Relaxed structures from a DFT study of interstitial H in amorphous In-Ga-Zn oxide (In:Ga:Zn = 2:1:1)

They can include metastable forms and reference structures, such as a clean host or a free molecule. Learned potentials proposed many of the starting structures, and made any amorphous part.

A periodic cell (Ga18HIn36O99Zn18, charge +1), relaxed in r2SCAN:
172
Lattice="13.1053 0 0 0 13.1053 0 0 0 13.1053" pbc="T T T"
O 4.905 11.328 0.041
O 2.164 2.102 0.212
O 2.377 5.5 0.289
O 8.999 4.359 0.447
O 10.518 6.751 0.422
In 2.803 11.026 0.406
Zn 11.867 11.716 0.438
In 11.133 4.637 0.493
In 8.565 0.012 0.615
O 6.482 0.487 0.566
Ga 1.066 0.659 0.649
O 12.365 1.009 0.551
In 4.46 5.556 0.813
In 8.068 6.312 0.838
Ga 8.983 9.844 0.933
O 7.801 8.395 1.036
In 5.719 2.377 1.081
O 1.861 9.316 1.194
In 1.076 6.858 1.323
O 10.331 12.41 1.529
O 4.893 8.65 1.556
O 12.697 5.425 1.666
O 6.261 5.785 1.901
In 5.451 12.134 1.997
In 11 1.336 2.116
O 8.919 1.55 2.093
O 12.684 11.211 2.062
O 4.366 1.27 2.263
In 2.608 2.566 2.257
O 12.667 8.107 2.32
Ga 0.453 9.685 2.332
O 1.567 0.337 2.412
O 10.931 3.461 2.394
O 3.563 11.199 2.416
O 3.93 4.222 2.526
O 9.887 9.607 2.531
O 7.04 10.782 2.456
O 6.897 3.069 2.594
In 8.87 3.832 2.597
In 10.665 7.639 2.562
O 0.585 2.829 2.812
O 9.22 6.07 2.784
O 2.527 7.075 2.776
In 6.575 8.749 2.786
In 3.288 9.002 2.889
In 10.965 11.357 3.284
In 12.612 4.41 3.465
Zn 7.627 1.42 3.599
O 6.298 0.078 3.653
Zn 3.129 5.57 3.711
Zn 2.295 12.029 3.669
In 5.876 4.485 3.756
O 11.605 0.45 3.913
O 1.496 9.891 3.917
In 0.49 1.159 4.129
Zn 7.611 11.647 4.108
Ga 4.634 1.177 4.157
O 4.793 9.112 4.346
O 2.725 2.055 4.39
O 6.969 7.628 4.46
O 9.431 11.716 4.649
O 7.909 4.512 4.669
O 10.322 7.886 4.736
O 4.713 5.808 4.812
O 3.902 12.691 4.832
In 8.641 6.5 4.885
O 8.822 1.758 5.024
O 5.46 2.612 5.003
O 1.712 5.018 4.973
O 11.595 5.123 5.074
O 11.972 10.465 5.052
Zn 10.078 0.373 5.268
Ga 5.156 7.527 5.343
Ga 0.376 9.397 5.326
Zn 4.72 10.855 5.342
O 1.128 12.607 5.266
O 0.224 2.699 5.648
Ga 2.014 3.27 5.59
O 0.34 7.548 5.639
Zn 10.271 9.679 5.602
O 6.596 11.002 5.627
O 3.151 7.719 6.103
Ga 1.841 6.462 6.159
In 8.143 3.18 6.349
In 11.508 6.901 6.31
In 11.983 3.858 6.702
In 2.829 12.85 6.683
O 3.54 10.897 6.845
In 12.847 12.116 6.843
Zn 4.894 2.538 6.884
O 9.485 6.384 6.877
O 10.988 0.11 6.992
O 5.833 7.34 7.014
O 0.745 10.189 6.985
O 2.936 2.928 7.082
O 9.316 10.371 7.113
Ga 7.505 10.757 7.107
O 10.056 3.304 7.271
O 11.159 8.603 7.521
In 2.584 9.179 7.483
O 6.816 2.052 7.573
O 1.125 0.357 7.823
O 4.408 0.626 7.832
O 2.082 5.434 7.837
O 7.502 4.646 7.9
O 12.282 5.598 7.938
Zn 5.783 5.673 7.864
Zn 6.278 0.261 7.971
Zn 10.665 1.738 8.139
O 7.732 12.227 8.232
O 4.939 4.008 8.392
O 1 7.959 8.402
Ga 8.957 5.602 8.46
Zn 5.515 8.473 8.51
O 7.108 9.561 8.463
In 10.006 12.016 8.514
O 12.416 2.768 8.615
In 9.347 8.776 8.59
Ga 3.077 3.968 8.671
In 12.633 9.363 8.786
O 12.092 11.417 8.797
Ga 0.775 6.232 8.872
Ga 0.763 1.669 9.047
Zn 6.648 3.264 9.128
O 3.842 9.163 9.123
O 8.358 7.175 9.353
Zn 3.465 0.585 9.557
O 9.997 0.78 9.648
O 2.343 2.441 9.666
O 5.568 6.729 9.677
O 9.8 4.904 9.946
H 11.175 7.188 9.902
O 9.361 10.511 9.92
O 2.468 12.008 9.9
In 11.723 4.261 9.978
O 11.205 8.1 10.225
Ga 3.661 10.648 10.158
In 7.255 10.862 10.186
O 5.261 11.506 10.266
O 0.224 5.446 10.431
O 3.299 4.686 10.535
O 0.113 0.905 10.578
O 7.689 2.849 10.647
O 2.406 7.133 10.594
O 0.531 9.812 10.639
Ga 8.539 1.235 10.739
Ga 4.092 6.398 10.739
Ga 7.08 7.242 10.715
In 0.451 11.933 10.684
O 7.439 12.898 10.915
O 4.396 1.245 11.111
O 6.698 9.006 11.226
Ga 1.693 8.607 11.403
Zn 8.567 4.354 11.537
Zn 10.034 11.003 11.643
In 11.507 1.243 11.72
In 3.286 2.884 11.723
Zn 1.591 5.627 11.708
O 11.622 12.115 11.704
O 3.212 9.697 11.804
O 11.534 3.432 11.892
O 7.629 6.025 11.91
In 5.579 12.887 11.854
O 9.509 1.234 12.315
O 4.796 6.95 12.341
In 11.581 8.043 12.32
O 0.494 7.629 12.493
In 5.248 9.024 12.706
O 1.333 12.228 12.742
O 4.846 3.672 12.913
O 8.421 11.177 12.869
O 10.649 9.716 12.98

A periodic cell (Ga18HIn36O99Zn18, charge +1), relaxed in HSE06:
172
Lattice="13.1053 0 0 0 13.1053 0 0 0 13.1053" pbc="T T T"
O 4.888 11.35 0.048
O 2.163 2.113 0.233
O 2.39 5.51 0.271
O 9.007 4.38 0.432
O 10.545 6.757 0.433
In 2.802 11.037 0.42
Zn 11.816 11.615 0.442
In 11.134 4.648 0.478
In 8.581 0.031 0.619
O 6.492 0.479 0.571
O 12.377 1.08 0.57
Ga 1.06 0.669 0.674
In 4.463 5.52 0.799
In 8.06 6.312 0.828
Ga 9.001 9.853 0.954
In 5.704 2.347 1.088
O 7.859 8.382 1.082
O 1.872 9.335 1.203
In 1.086 6.839 1.31
O 4.908 8.689 1.542
O 10.347 12.432 1.542
O 12.729 5.387 1.623
O 6.261 5.772 1.876
In 5.465 12.1 1.992
In 11.008 1.343 2.123
O 8.931 1.561 2.094
O 12.693 11.182 2.056
O 4.346 1.281 2.263
In 2.597 2.575 2.277
O 12.663 8.083 2.296
Ga 0.457 9.656 2.343
O 1.542 0.351 2.438
O 10.918 3.47 2.372
O 3.567 11.204 2.422
O 3.921 4.226 2.522
O 9.932 9.626 2.529
O 7.038 10.762 2.475
O 6.897 3.073 2.564
In 8.861 3.838 2.551
In 10.655 7.651 2.564
O 9.227 6.065 2.774
O 2.524 7.088 2.758
In 6.575 8.738 2.774
O 0.59 2.845 2.868
In 3.292 9.004 2.876
In 11.001 11.38 3.284
In 12.58 4.42 3.427
O 6.293 0.071 3.622
Zn 7.612 1.438 3.593
In 5.872 4.468 3.738
Zn 3.135 5.59 3.707
Zn 2.291 12.042 3.672
O 11.606 0.466 3.914
O 1.489 9.869 3.922
Ga 4.622 1.171 4.145
Zn 7.598 11.645 4.123
In 0.487 1.171 4.163
O 4.785 9.097 4.338
O 2.72 2.058 4.399
O 6.983 7.636 4.449
O 7.913 4.491 4.645
O 9.441 11.676 4.636
O 10.298 7.884 4.729
O 4.741 5.818 4.776
O 3.897 12.696 4.835
In 8.635 6.481 4.857
O 5.449 2.608 4.976
O 1.746 5.024 4.988
O 11.958 10.432 5.028
O 8.767 1.685 5.063
O 11.636 5.129 5.061
Zn 10.079 0.35 5.272
Ga 5.171 7.524 5.332
Ga 0.361 9.394 5.33
Zn 4.709 10.842 5.344
O 1.115 12.614 5.288
Zn 10.205 9.722 5.521
Ga 2.017 3.276 5.597
O 6.584 11.02 5.649
O 0.241 2.686 5.697
O 0.33 7.551 5.673
O 3.14 7.714 6.124
Ga 1.837 6.458 6.17
In 8.165 3.178 6.334
In 11.489 6.912 6.3
In 11.986 3.865 6.689
In 2.83 12.844 6.68
O 9.489 6.331 6.827
O 3.497 10.887 6.819
Zn 4.893 2.559 6.87
In 12.868 12.117 6.886
O 11.003 0.079 6.988
O 5.816 7.345 7.01
O 0.722 10.179 6.99
O 2.952 2.953 7.084
O 9.307 10.349 7.11
Ga 7.5 10.745 7.117
O 10.08 3.262 7.218
O 6.806 2.073 7.542
In 2.561 9.174 7.482
O 11.148 8.551 7.589
O 1.141 0.357 7.841
O 4.402 0.613 7.822
Zn 6.287 0.276 7.913
O 7.518 4.647 7.887
O 2.067 5.435 7.851
O 12.274 5.591 7.91
Zn 5.803 5.681 7.873
Zn 10.691 1.72 8.13
O 7.72 12.221 8.224
O 4.94 4.026 8.404
Ga 8.966 5.617 8.437
O 0.997 7.966 8.445
Zn 5.493 8.473 8.507
O 7.091 9.563 8.473
In 10.001 12.007 8.501
O 12.413 2.773 8.627
In 9.348 8.799 8.609
Ga 3.08 3.974 8.679
Ga 0.736 6.228 8.847
In 12.625 9.36 8.802
O 12.073 11.399 8.799
Ga 0.76 1.672 9.057
Zn 6.662 3.265 9.109
O 3.826 9.197 9.107
O 8.366 7.188 9.333
Zn 3.47 0.59 9.555
O 9.961 0.757 9.606
O 2.337 2.448 9.672
O 5.574 6.742 9.689
O 9.814 4.911 9.911
O 9.336 10.525 9.919
O 2.463 12.02 9.926
In 11.726 4.259 9.98
H 11.143 7.213 9.96
Ga 3.649 10.66 10.163
In 7.232 10.87 10.17
O 11.208 8.117 10.287
O 5.252 11.501 10.293
O 0.209 5.459 10.42
O 0.09 0.896 10.572
O 7.708 2.839 10.627
O 3.303 4.677 10.554
O 2.44 7.145 10.619
O 0.549 9.83 10.636
Ga 8.541 1.217 10.725
Ga 7.093 7.262 10.707
In 0.461 11.94 10.722
Ga 4.107 6.384 10.753
O 7.434 12.886 10.928
O 4.388 1.234 11.128
O 6.694 9.014 11.244
Ga 1.698 8.612 11.398
Zn 8.57 4.362 11.509
Zn 10.021 11.018 11.637
In 3.288 2.867 11.736
Zn 1.605 5.634 11.68
O 11.631 12.12 11.724
In 11.525 1.245 11.758
O 3.215 9.704 11.811
O 11.517 3.44 11.885
O 7.663 6.051 11.896
In 5.58 12.887 11.862
O 9.52 1.209 12.292
O 4.816 6.932 12.351
In 11.599 8.053 12.357
O 0.505 7.653 12.504
In 5.207 9.012 12.682
O 1.354 12.251 12.761
O 4.849 3.642 12.92
O 8.45 11.193 12.91
O 10.672 9.739 12.984

A periodic cell (Ga18HIn36O99Zn18, net moment 1 μB), relaxed in r2SCAN:
172
Lattice="13.1053 0 0 0 13.1053 0 0 0 13.1053" pbc="T T T"
O 4.935 11.281 0.011
O 2.124 2.09 0.242
O 2.27 5.519 0.336
In 2.834 11.073 0.311
O 10.447 6.745 0.36
Zn 11.79 11.739 0.434
In 8.551 0.002 0.538
O 8.953 4.312 0.532
O 6.453 0.454 0.566
O 12.333 0.993 0.567
In 11.089 4.643 0.571
In 4.434 5.506 0.611
Ga 1.031 0.65 0.68
In 8.044 6.291 0.818
O 7.776 8.375 1.016
O 1.795 9.387 1.037
Ga 8.978 9.813 0.957
In 5.711 2.34 1.107
In 0.933 6.852 1.332
O 4.794 8.589 1.453
O 10.267 12.408 1.538
O 6.193 5.754 1.795
O 12.467 5.578 1.893
O 8.871 1.542 1.989
In 5.432 12.123 1.976
In 10.959 1.323 2.126
O 12.605 11.301 2.072
Ga 0.409 9.787 2.196
O 4.328 1.262 2.282
In 2.57 2.563 2.283
O 12.628 8.227 2.265
O 3.54 11.214 2.344
O 1.548 0.358 2.435
O 10.908 3.438 2.445
O 3.902 4.211 2.421
In 10.708 7.586 2.514
O 6.969 10.755 2.475
O 6.863 3.034 2.626
O 9.841 9.555 2.587
In 8.854 3.748 2.691
In 6.467 8.735 2.685
O 0.538 2.836 2.771
O 9.196 6.095 2.753
O 2.328 7.181 2.822
In 3.212 9.04 2.789
In 10.851 11.365 3.315
Zn 7.632 1.303 3.512
Zn 3.077 5.609 3.504
In 12.6 4.377 3.596
Zn 2.252 12.03 3.628
O 6.248 0.056 3.679
In 5.797 4.49 3.673
O 1.458 10.037 3.789
O 11.604 0.493 3.917
Zn 7.555 11.597 4.127
In 0.472 1.204 4.159
Ga 4.606 1.165 4.166
O 6.804 7.58 4.323
O 4.669 9.106 4.301
O 2.667 2.087 4.45
O 7.836 4.562 4.626
O 9.328 11.968 4.598
O 8.908 1.97 4.739
O 1.606 5.038 4.704
O 4.595 5.785 4.695
In 8.529 6.557 4.718
O 10.258 7.801 4.843
O 3.861 12.667 4.803
O 5.389 2.626 4.994
O 11.859 10.538 5.038
O 11.47 5.154 5.131
Ga 0.333 9.574 5.203
Zn 10.096 0.547 5.258
Ga 5 7.487 5.264
O 0.157 7.744 5.305
Zn 4.698 10.833 5.316
O 1.087 12.627 5.269
O 0.163 2.823 5.606
Ga 1.959 3.389 5.583
O 6.582 10.864 5.629
Ga 1.512 6.556 5.826
Zn 10.38 9.543 5.787
O 2.965 7.66 5.995
In 8.197 3.192 6.257
In 11.64 6.872 6.37
H 8.635 6.533 6.573
In 2.782 12.828 6.652
In 11.986 3.985 6.819
O 3.549 10.899 6.849
Zn 4.835 2.606 6.856
O 5.74 7.269 6.913
O 0.733 10.248 6.886
In 12.825 12.145 6.876
O 10.971 0.108 6.976
O 10.108 3.078 7.066
O 2.911 3.271 7.092
Ga 7.514 10.656 7.111
O 0.472 5.676 7.171
O 9.334 10.349 7.167
In 2.545 9.169 7.394
O 6.904 2.034 7.459
O 11.144 8.564 7.462
O 4.373 0.698 7.742
Zn 6.247 0.267 7.828
O 1.104 0.456 7.791
O 7.707 4.688 7.857
Zn 5.856 5.627 7.855
O 10.917 5.601 8.029
Zn 10.729 1.732 8.182
O 7.631 12.177 8.196
O 5.097 3.902 8.43
O 1.009 8.065 8.358
Zn 5.515 8.413 8.431
O 7.138 9.449 8.462
In 9.971 12.01 8.477
O 3.039 5.832 8.578
O 12.405 2.884 8.674
Ga 9.186 5.434 8.71
Ga 3.243 3.994 8.826
In 9.489 8.75 8.828
O 12.082 11.392 8.798
Ga 1.282 6.339 8.852
In 12.58 9.312 8.909
Ga 0.767 1.763 9.041
O 3.838 9.102 9.043
Zn 6.8 3.193 9.051
O 8.453 7.049 9.35
Zn 3.442 0.546 9.499
O 9.96 0.746 9.608
O 2.406 2.411 9.639
O 5.615 6.69 9.589
O 2.43 11.966 9.799
O 9.299 10.591 9.942
In 11.723 4.411 10.092
Ga 3.615 10.592 10.071
In 7.199 10.807 10.143
O 9.69 4.48 10.206
O 0.386 5.381 10.178
O 11.131 8.335 10.164
O 5.219 11.457 10.227
Ga 3.963 6.383 10.438
O 0.089 0.937 10.536
Ga 8.53 1.178 10.71
O 7.536 2.711 10.7
Ga 7.075 7.148 10.675
O 2.287 7.18 10.675
O 0.53 9.852 10.726
In 0.419 11.955 10.668
O 3.321 4.594 10.768
O 7.466 12.819 10.957
O 4.317 1.109 11.119
O 6.722 8.926 11.196
Ga 1.605 8.624 11.562
In 11.533 1.31 11.74
Zn 8.418 4.166 11.701
Zn 1.568 5.571 11.692
Zn 10.021 10.985 11.658
O 11.591 12.154 11.7
In 3.284 2.765 11.766
O 3.205 9.693 11.752
In 5.587 12.828 11.831
O 7.575 5.939 11.906
O 11.737 3.508 12.012
O 4.704 6.898 12.133
In 11.435 8.039 12.158
O 9.519 1.285 12.274
O 0.339 7.57 12.5
In 5.171 8.926 12.585
O 1.346 12.28 12.705
O 4.886 3.58 12.884
O 8.399 11.145 12.902
O 10.634 9.72 13.028

A periodic cell (Ga18HIn36O99Zn18, net moment 1 μB), relaxed in HSE06:
172
Lattice="13.1053 0 0 0 13.1053 0 0 0 13.1053" pbc="T T T"
O 4.938 11.312 0.008
O 10.621 6.621 0.084
O 2.123 2.128 0.279
O 2.238 5.408 0.3
In 2.856 11.063 0.32
O 8.929 4.337 0.432
In 11.11 4.572 0.469
Zn 11.902 11.914 0.464
In 8.562 13.072 0.481
O 6.468 0.442 0.583
O 12.334 0.949 0.57
Ga 1.061 0.676 0.699
In 4.341 5.498 0.819
In 7.885 6.244 0.751
Ga 8.991 9.677 0.84
O 7.694 8.331 0.928
In 5.701 2.309 1.106
O 1.867 9.393 1.071
In 1.01 6.802 1.32
O 4.856 8.736 1.503
O 10.26 12.383 1.528
O 12.435 5.597 1.842
O 6.177 5.737 1.885
O 8.879 1.534 1.953
In 5.455 12.083 1.972
In 10.945 1.286 2.144
In 10.837 7.459 2.06
O 12.578 11.215 2.054
O 12.733 8.171 2.234
Ga 0.462 9.762 2.192
O 4.297 1.311 2.277
In 2.549 2.604 2.327
O 10.886 3.425 2.351
O 3.55 11.247 2.358
O 1.511 0.377 2.462
In 8.831 3.742 2.499
O 3.873 4.243 2.549
O 9.258 6.108 2.545
O 9.853 9.331 2.465
O 7.009 10.769 2.499
O 6.866 3.031 2.603
O 2.575 7.106 2.639
In 6.529 8.776 2.685
O 0.521 2.878 2.804
In 3.248 9.058 2.817
In 10.79 11.158 3.192
Zn 7.646 1.311 3.477
In 12.516 4.39 3.546
O 6.245 0.063 3.633
Zn 2.255 12.056 3.644
In 5.807 4.438 3.728
Zn 3.122 5.656 3.712
O 1.475 10.005 3.801
O 11.608 0.507 3.911
Ga 4.62 1.169 4.13
In 0.445 1.222 4.175
Zn 7.535 11.622 4.171
O 6.869 7.625 4.32
O 4.69 9.125 4.346
O 2.638 2.097 4.456
In 8.575 6.522 4.477
O 7.93 4.544 4.584
O 9.37 11.736 4.578
O 1.632 5.049 4.796
O 4.71 5.79 4.82
O 3.876 12.709 4.806
O 8.852 1.7 4.863
O 11.805 10.394 4.887
O 5.386 2.627 4.97
O 11.45 5.181 5.088
Zn 10.134 0.325 5.238
Ga 5.151 7.535 5.244
Ga 0.288 9.545 5.177
O 0.113 7.721 5.286
O 9.906 7.736 5.326
O 1.097 12.667 5.297
Zn 4.705 10.872 5.356
O 0.133 2.823 5.636
Ga 1.924 3.366 5.611
O 6.576 10.983 5.719
Zn 10.294 9.615 5.785
Ga 1.445 6.565 5.896
O 2.917 7.639 6.031
In 8.267 3.131 6.179
In 11.566 6.933 6.362
In 2.828 12.928 6.637
Zn 4.832 2.627 6.831
In 11.971 4.041 6.79
O 3.476 10.964 6.814
O 0.681 10.233 6.86
In 12.912 12.178 6.939
O 11.031 0.073 6.99
O 5.697 7.305 6.966
O 2.865 3.098 7.114
O 10.103 3.14 7.097
O 0.361 5.717 7.188
O 9.347 10.448 7.237
Ga 7.535 10.771 7.184
In 2.549 9.212 7.348
O 6.895 2.182 7.441
O 11.205 8.678 7.454
H 7.273 5.585 7.559
Zn 6.315 0.384 7.846
O 1.173 0.454 7.833
O 4.416 0.726 7.783
O 7.855 4.847 7.793
Zn 4.723 5.903 7.751
O 10.938 5.66 7.993
Zn 10.761 1.728 8.114
O 5.023 4.019 8.344
O 2.874 5.642 8.299
O 7.671 12.282 8.264
O 1.084 8.087 8.389
Zn 5.55 8.497 8.483
O 7.151 9.54 8.502
In 10.052 12.04 8.548
O 12.429 2.885 8.647
Ga 3.182 3.883 8.837
Ga 9.308 5.562 8.784
Ga 1.255 6.342 8.819
In 9.55 8.836 8.794
In 12.646 9.352 8.847
O 12.162 11.434 8.847
Zn 6.703 3.363 9.003
O 3.846 9.203 8.982
Ga 0.761 1.745 9.061
O 8.468 7.144 9.297
Zn 3.475 0.567 9.54
O 9.992 0.799 9.603
O 2.367 2.409 9.723
O 5.521 6.749 9.655
O 2.479 12.001 9.892
O 9.338 10.621 9.973
In 11.78 4.339 10.086
O 11.2 8.351 10.063
Ga 3.671 10.628 10.083
O 9.767 4.581 10.237
O 0.368 5.431 10.169
In 7.253 10.863 10.203
O 5.269 11.496 10.254
O 0.077 0.902 10.531
O 7.571 2.773 10.565
O 2.423 7.125 10.606
Ga 7.094 7.205 10.603
Ga 8.532 1.221 10.676
O 3.389 4.596 10.711
O 0.589 9.828 10.706
In 0.466 11.937 10.692
Ga 4.097 6.34 10.761
O 7.49 12.866 11.036
O 4.358 1.194 11.146
O 6.712 8.947 11.185
Ga 1.723 8.604 11.457
Zn 8.403 4.199 11.622
In 11.525 1.264 11.716
Zn 1.534 5.621 11.674
O 3.276 9.676 11.746
Zn 10.12 10.905 11.692
O 11.631 12.119 11.713
In 3.292 2.818 11.826
O 7.531 5.961 11.824
In 5.58 12.87 11.842
O 11.787 3.425 11.969
In 11.602 7.981 11.982
O 9.518 1.288 12.252
O 4.715 6.906 12.392
O 0.493 7.552 12.45
In 5.248 8.966 12.643
O 1.363 12.283 12.749
O 10.604 9.493 12.937
O 8.452 11.091 12.883
O 4.848 3.628 12.982

A periodic cell (Ga18HIn36O99Zn18, charge -1), relaxed in r2SCAN:
172
Lattice="13.1053 0 0 0 13.1053 0 0 0 13.1053" pbc="T T T"
O 4.923 11.287 0.018
O 2.126 2.081 0.243
O 2.282 5.518 0.324
In 2.824 11.064 0.319
O 10.442 6.751 0.376
Zn 11.785 11.729 0.43
O 8.955 4.313 0.54
In 8.556 0.018 0.555
O 6.454 0.455 0.566
O 12.335 1.008 0.567
In 11.082 4.65 0.569
In 4.44 5.503 0.611
Ga 1.028 0.643 0.683
In 8.06 6.294 0.843
Ga 8.969 9.831 0.944
O 7.777 8.386 1.019
In 5.716 2.341 1.114
O 1.79 9.379 1.05
In 0.934 6.852 1.307
O 4.795 8.595 1.458
O 10.282 12.427 1.535
O 12.529 5.518 1.838
O 6.187 5.773 1.8
O 8.874 1.552 1.999
In 5.422 12.126 1.982
In 10.96 1.346 2.128
O 12.606 11.285 2.065
O 12.604 8.205 2.237
Ga 0.396 9.761 2.206
O 4.328 1.254 2.281
In 2.57 2.559 2.283
O 1.546 0.345 2.436
O 3.903 4.205 2.419
O 3.531 11.207 2.352
O 10.904 3.452 2.459
O 6.948 10.75 2.483
O 6.869 3.049 2.618
In 10.663 7.636 2.577
O 9.828 9.614 2.57
In 8.856 3.799 2.738
In 6.471 8.718 2.695
O 0.535 2.816 2.771
O 9.178 6.107 2.792
O 2.32 7.173 2.809
In 3.207 9.03 2.796
In 10.863 11.39 3.318
Zn 7.629 1.33 3.521
Zn 3.073 5.605 3.498
In 12.614 4.381 3.577
Zn 2.244 12.018 3.634
O 6.254 0.065 3.674
In 5.813 4.503 3.681
O 1.442 10.015 3.799
O 11.604 0.495 3.915
Zn 7.56 11.601 4.118
In 0.475 1.199 4.165
Ga 4.604 1.163 4.17
O 6.806 7.584 4.346
O 4.659 9.098 4.306
O 2.666 2.084 4.447
O 7.817 4.566 4.633
O 9.33 11.963 4.605
O 1.597 5.029 4.689
O 4.585 5.787 4.687
O 8.906 1.975 4.756
In 8.528 6.585 4.842
O 10.315 7.872 4.754
O 3.863 12.663 4.807
O 5.386 2.622 4.993
O 11.488 5.143 5.119
O 11.881 10.59 5.067
Ga 0.321 9.558 5.222
Zn 10.087 0.552 5.259
Ga 5 7.48 5.272
O 0.129 7.732 5.326
Zn 4.696 10.825 5.313
O 1.093 12.619 5.268
O 0.171 2.808 5.616
Ga 1.961 3.388 5.584
O 6.579 10.875 5.623
Ga 1.486 6.545 5.826
Zn 10.371 9.566 5.755
O 2.938 7.652 5.979
In 8.192 3.212 6.264
In 11.541 6.88 6.318
H 8.942 6.562 6.595
In 2.78 12.812 6.66
In 12.01 3.998 6.823
O 3.546 10.882 6.846
Zn 4.851 2.604 6.859
O 5.709 7.26 6.924
O 0.738 10.234 6.902
In 12.81 12.128 6.857
O 10.966 0.113 6.974
O 10.116 3.104 7.062
O 2.92 3.268 7.087
Ga 7.509 10.649 7.103
O 0.51 5.628 7.173
O 9.329 10.349 7.154
O 11.144 8.573 7.449
In 2.548 9.145 7.396
O 6.904 2.024 7.456
O 4.37 0.685 7.744
Zn 6.25 0.266 7.823
O 1.094 0.442 7.788
O 7.696 4.653 7.894
Zn 5.876 5.619 7.86
O 10.97 5.596 8.059
Zn 10.719 1.744 8.172
O 7.626 12.167 8.19
O 5.099 3.889 8.44
O 1.013 8.042 8.364
Zn 5.51 8.4 8.435
O 7.128 9.446 8.455
In 9.965 12.011 8.468
O 3.052 5.827 8.589
O 12.404 2.876 8.675
Ga 9.191 5.45 8.655
Ga 3.252 3.986 8.822
Ga 1.281 6.311 8.839
In 9.491 8.742 8.809
O 12.073 11.387 8.789
In 12.582 9.3 8.892
Ga 0.764 1.758 9.034
Zn 6.816 3.188 9.061
O 3.834 9.1 9.051
O 8.461 7.051 9.36
Zn 3.444 0.546 9.5
O 9.948 0.751 9.595
O 2.405 2.404 9.634
O 5.626 6.684 9.599
O 2.43 11.969 9.8
O 9.294 10.588 9.932
In 11.704 4.433 10.069
Ga 3.607 10.59 10.076
In 7.194 10.804 10.131
O 9.671 4.499 10.181
O 0.393 5.362 10.178
O 11.133 8.342 10.163
O 5.214 11.448 10.236
Ga 3.969 6.375 10.436
O 0.093 0.935 10.537
Ga 8.527 1.179 10.712
O 7.53 2.706 10.726
Ga 7.09 7.146 10.68
O 2.295 7.17 10.682
O 0.547 9.855 10.696
In 0.413 11.954 10.656
O 3.327 4.583 10.77
O 7.457 12.82 10.935
O 4.31 1.097 11.128
O 6.723 8.928 11.198
Ga 1.603 8.619 11.541
Zn 10.014 10.999 11.644
In 11.538 1.323 11.739
Zn 8.424 4.185 11.693
Zn 1.577 5.554 11.684
O 11.592 12.158 11.697
In 3.288 2.76 11.769
O 3.2 9.69 11.757
In 5.592 12.824 11.835
O 7.577 5.952 11.93
O 11.717 3.516 11.994
O 4.704 6.896 12.134
In 11.418 8.035 12.162
O 9.525 1.27 12.27
O 0.331 7.586 12.486
In 5.172 8.919 12.588
O 1.337 12.272 12.706
O 4.886 3.574 12.887
O 8.394 11.169 12.897
O 10.621 9.73 13.01
